Relaxed structures: Fm-3m Li2O(111) on R-3m Cs2O(0001)

7 cells of Li2O(111) on 4 of Cs2O(0001), with [12-3] along [1-210]; the film is strained by −2.7% and −2.7% in the plane and +1.4% along its normal. The learned potential PET-MAD placed the film on the substrate, for up to three pairs of terminations. DFT then relaxed up to 6 Å on each side of the interface, with the rest of the substrate held and the rest of the film rigid, and the same atoms of each slab alone.

The interface (24 Cs, 98 Li and 61 O atoms), relaxed in r2SCAN+rVV10:
183
Lattice="8.3093 0 0 -4.1547 7.1961 0 0 0 50.4" pbc="T T F"
Cs 0.005 0.002 7.384
Cs 4.16 0.002 7.384
Cs -2.072 3.6 7.384
Cs 2.083 3.6 7.384
O -0.001 2.414 8.935
O 4.153 2.414 8.935
O -2.079 6.012 8.935
O 2.076 6.012 8.935
Cs 2.085 1.201 10.401
Cs 6.239 1.201 10.401
Cs 0.007 4.799 10.401
Cs 4.162 4.799 10.401
Cs 0 2.399 13.716
Cs 4.155 2.399 13.716
Cs -2.077 5.997 13.716
Cs 2.077 5.997 13.716
O 2.077 1.199 15.233
O 6.232 1.199 15.233
O 0 4.797 15.233
O 4.155 4.797 15.233
Cs 0 0 16.75
Cs 4.155 0 16.75
Cs -2.077 3.598 16.75
Cs 2.077 3.598 16.75
Cs 2.123 1.226 19.971
Cs 6.253 1.225 19.972
Cs 0.041 4.816 19.988
Cs 4.197 4.804 19.973
O 0.038 0.027 21.405
O 4.205 0.016 21.474
O -2.038 3.632 21.47
O 2.107 3.612 21.468
Cs 2.152 6.011 22.947
Cs -2.036 6.052 22.949
Cs 0.009 2.404 22.952
Cs 4.185 2.423 22.956
Li 6.696 0.459 25.821
Li 1.365 1.469 25.818
Li -1.03 3.539 25.823
Li 1.948 4.545 25.825
Li 4.902 5.581 25.825
Li -0.417 6.621 25.819
Li 4.326 2.506 25.876
O 0.167 0.105 26.45
O 3.138 1.131 26.469
O 6.104 2.164 26.471
O 0.759 3.186 26.459
O 3.726 4.215 26.471
O -1.614 5.248 26.461
O 1.357 6.272 26.461
Li 4.921 0.781 27.145
Li -0.422 1.819 27.134
Li 2.533 2.844 27.145
Li 5.514 3.883 27.147
Li 0.167 4.903 27.134
Li 3.131 5.932 27.135
Li -2.206 6.955 27.133
Li 0.168 0.105 28.467
Li 3.135 1.131 28.471
Li 6.105 2.161 28.471
Li 0.758 3.19 28.471
Li 3.727 4.218 28.471
Li -1.61 5.248 28.471
Li 1.355 6.27 28.471
O 4.917 0.789 29.137
O -0.425 1.818 29.136
O 2.541 2.846 29.137
O 5.51 3.875 29.138
O 0.168 4.902 29.137
O 3.135 5.931 29.136
O -2.207 6.958 29.136
Li 6.697 0.447 29.808
Li 1.355 1.475 29.808
Li 4.323 2.503 29.808
Li -1.02 3.532 29.809
Li 1.948 4.559 29.809
Li 4.916 5.588 29.808
Li -0.425 6.616 29.81
Li 4.916 0.79 31.138
Li -0.426 1.819 31.138
Li 2.542 2.846 31.138
Li 5.51 3.874 31.138
Li 0.168 4.902 31.138
Li 3.135 5.931 31.138
Li -2.206 6.958 31.138
O 6.697 0.447 31.808
O 1.355 1.475 31.808
O 4.323 2.503 31.808
O -1.019 3.531 31.808
O 1.949 4.559 31.808
O 4.916 5.587 31.808
O -0.425 6.615 31.808
Li 0.167 0.105 32.481
Li 3.135 1.133 32.481
Li 6.103 2.161 32.481
Li 0.761 3.189 32.481
Li 3.729 4.217 32.481
Li -1.613 5.245 32.481
Li 1.354 6.273 32.481
Li 6.697 0.448 33.812
Li 1.355 1.476 33.812
Li 4.322 2.504 33.812
Li -1.019 3.532 33.812
Li 1.948 4.56 33.812
Li 4.916 5.588 33.812
Li -0.426 6.616 33.812
O 0.168 0.104 34.482
O 3.136 1.132 34.482
O 6.103 2.16 34.482
O 0.762 3.188 34.482
O 3.729 4.216 34.482
O -1.612 5.244 34.482
O 1.355 6.272 34.482
Li 4.916 0.79 35.154
Li -0.426 1.818 35.154
Li 2.541 2.846 35.154
Li 5.509 3.874 35.154
Li 0.167 4.902 35.154
Li 3.135 5.93 35.154
Li -2.207 6.958 35.154
Li 0.168 0.105 36.485
Li 3.135 1.133 36.485
Li 6.103 2.161 36.485
Li 0.761 3.189 36.485
Li 3.729 4.217 36.485
Li -1.613 5.245 36.485
Li 1.355 6.273 36.485
O 4.916 0.789 37.155
O -0.425 1.817 37.155
O 2.542 2.845 37.155
O 5.51 3.873 37.155
O 0.168 4.901 37.155
O 3.136 5.929 37.155
O -2.206 6.957 37.155
Li 6.696 0.447 37.828
Li 1.354 1.475 37.828
Li 4.322 2.503 37.828
Li -1.02 3.531 37.828
Li 1.948 4.559 37.828
Li 4.916 5.587 37.828
Li -0.426 6.615 37.828
Li 4.917 0.789 39.139
Li -0.425 1.817 39.139
Li 2.542 2.845 39.139
Li 5.51 3.873 39.139
Li 0.168 4.901 39.139
Li 3.136 5.929 39.139
Li -2.206 6.957 39.139
O 6.7 0.446 39.795
O 1.358 1.474 39.795
O 4.326 2.502 39.795
O -1.016 3.53 39.795
O 1.952 4.558 39.795
O 4.919 5.586 39.795
O -0.422 6.614 39.795
Li 0.168 0.103 40.467
Li 3.135 1.131 40.467
Li 6.103 2.159 40.467
Li 0.761 3.187 40.467
Li 3.729 4.215 40.467
Li -1.613 5.243 40.467
Li 1.354 6.271 40.467
Li 6.699 0.447 41.79
Li 1.357 1.475 41.79
Li 4.325 2.503 41.79
Li -1.017 3.531 41.79
Li 1.951 4.559 41.79
Li 4.918 5.587 41.79
Li -0.423 6.615 41.79
O 0.17 0.104 42.46
O 3.138 1.132 42.46
O 6.105 2.16 42.46
O 0.764 3.188 42.46
O 3.731 4.216 42.46
O -1.611 5.244 42.46
O 1.357 6.272 42.46
Li 4.916 0.788 43.109
Li -0.425 1.817 43.109
Li 2.542 2.844 43.109
Li 5.51 3.872 43.109
Li 0.168 4.901 43.109
Li 3.136 5.928 43.109
Li -2.206 6.957 43.109

The strained slab of Fm-3m Li2O(111) alone (98 Li and 49 O atoms), relaxed in r2SCAN+rVV10:
147
Lattice="8.3093 0 0 -4.1547 7.1961 0 0 0 30.72" pbc="T T F"
Li 6.7 0.45 6.704
Li 1.358 1.478 6.704
Li 4.325 2.506 6.704
Li -1.016 3.534 6.704
Li 1.951 4.562 6.704
Li 4.919 5.59 6.704
Li -0.423 6.618 6.704
O 0.171 0.107 7.352
O 3.138 1.135 7.352
O 6.106 2.163 7.352
O 0.764 3.191 7.352
O 3.732 4.219 7.352
O -1.61 5.247 7.352
O 1.358 6.275 7.352
Li 4.919 0.793 8.026
Li -0.423 1.821 8.026
Li 2.545 2.849 8.026
Li 5.512 3.877 8.026
Li 0.171 4.905 8.026
Li 3.138 5.933 8.026
Li -2.203 6.961 8.026
Li 0.171 0.108 9.355
Li 3.139 1.136 9.355
Li 6.106 2.164 9.355
Li 0.764 3.192 9.355
Li 3.732 4.22 9.355
Li -1.61 5.248 9.355
Li 1.358 6.276 9.355
O 4.919 0.793 10.024
O -0.423 1.821 10.024
O 2.545 2.849 10.024
O 5.512 3.877 10.024
O 0.171 4.905 10.024
O 3.138 5.933 10.024
O -2.203 6.961 10.024
Li 6.699 0.451 10.694
Li 1.358 1.479 10.694
Li 4.325 2.507 10.694
Li -1.016 3.535 10.694
Li 1.951 4.563 10.694
Li 4.919 5.591 10.694
Li -0.423 6.619 10.694
Li 4.919 0.794 12.015
Li -0.423 1.822 12.015
Li 2.545 2.85 12.015
Li 5.512 3.878 12.015
Li 0.171 4.906 12.015
Li 3.138 5.934 12.015
Li -2.203 6.962 12.015
O 6.7 0.451 12.685
O 1.358 1.478 12.685
O 4.326 2.506 12.685
O -1.016 3.534 12.685
O 1.952 4.562 12.685
O 4.919 5.59 12.685
O -0.422 6.618 12.685
Li 0.17 0.109 13.357
Li 3.138 1.137 13.357
Li 6.106 2.165 13.357
Li 0.764 3.193 13.357
Li 3.731 4.221 13.357
Li -1.61 5.249 13.357
Li 1.357 6.277 13.357
Li 6.699 0.452 14.688
Li 1.358 1.48 14.688
Li 4.325 2.508 14.688
Li -1.016 3.536 14.688
Li 1.951 4.564 14.688
Li 4.919 5.592 14.688
Li -0.423 6.62 14.688
O 0.171 0.108 15.358
O 3.139 1.136 15.358
O 6.106 2.164 15.358
O 0.765 3.192 15.358
O 3.732 4.22 15.358
O -1.609 5.248 15.358
O 1.358 6.276 15.358
Li 4.918 0.794 16.031
Li -0.423 1.822 16.031
Li 2.544 2.85 16.031
Li 5.512 3.878 16.031
Li 0.17 4.906 16.031
Li 3.138 5.934 16.031
Li -2.204 6.962 16.031
Li 0.171 0.109 17.362
Li 3.138 1.137 17.362
Li 6.106 2.165 17.362
Li 0.764 3.193 17.362
Li 3.732 4.221 17.362
Li -1.61 5.249 17.362
Li 1.358 6.277 17.362
O 4.919 0.793 18.032
O -0.422 1.821 18.032
O 2.545 2.849 18.032
O 5.513 3.877 18.032
O 0.171 4.905 18.032
O 3.139 5.933 18.032
O -2.203 6.961 18.032
Li 6.699 0.451 18.704
Li 1.357 1.479 18.704
Li 4.325 2.507 18.704
Li -1.017 3.535 18.704
Li 1.951 4.563 18.704
Li 4.919 5.591 18.704
Li -0.423 6.619 18.704
Li 4.919 0.793 20.016
Li -0.422 1.821 20.016
Li 2.545 2.849 20.016
Li 5.513 3.877 20.016
Li 0.171 4.905 20.016
Li 3.139 5.933 20.016
Li -2.203 6.961 20.016
O 6.703 0.45 20.672
O 1.361 1.478 20.672
O 4.329 2.506 20.672
O -1.013 3.534 20.672
O 1.955 4.562 20.672
O 4.922 5.59 20.672
O -0.42 6.618 20.672
Li 0.17 0.107 21.344
Li 3.138 1.135 21.344
Li 6.106 2.163 21.344
Li 0.764 3.191 21.344
Li 3.732 4.219 21.344
Li -1.61 5.247 21.344
Li 1.357 6.275 21.344
Li 6.702 0.451 22.667
Li 1.36 1.479 22.667
Li 4.328 2.507 22.667
Li -1.014 3.535 22.667
Li 1.954 4.563 22.667
Li 4.921 5.591 22.667
Li -0.42 6.619 22.667
O 0.173 0.108 23.337
O 3.141 1.136 23.337
O 6.108 2.164 23.337
O 0.767 3.192 23.337
O 3.734 4.22 23.337
O -1.608 5.248 23.337
O 1.36 6.276 23.337
Li 4.919 0.792 23.986
Li -0.423 1.82 23.986
Li 2.545 2.848 23.986
Li 5.513 3.876 23.986
Li 0.171 4.904 23.986
Li 3.139 5.932 23.986
Li -2.203 6.96 23.986
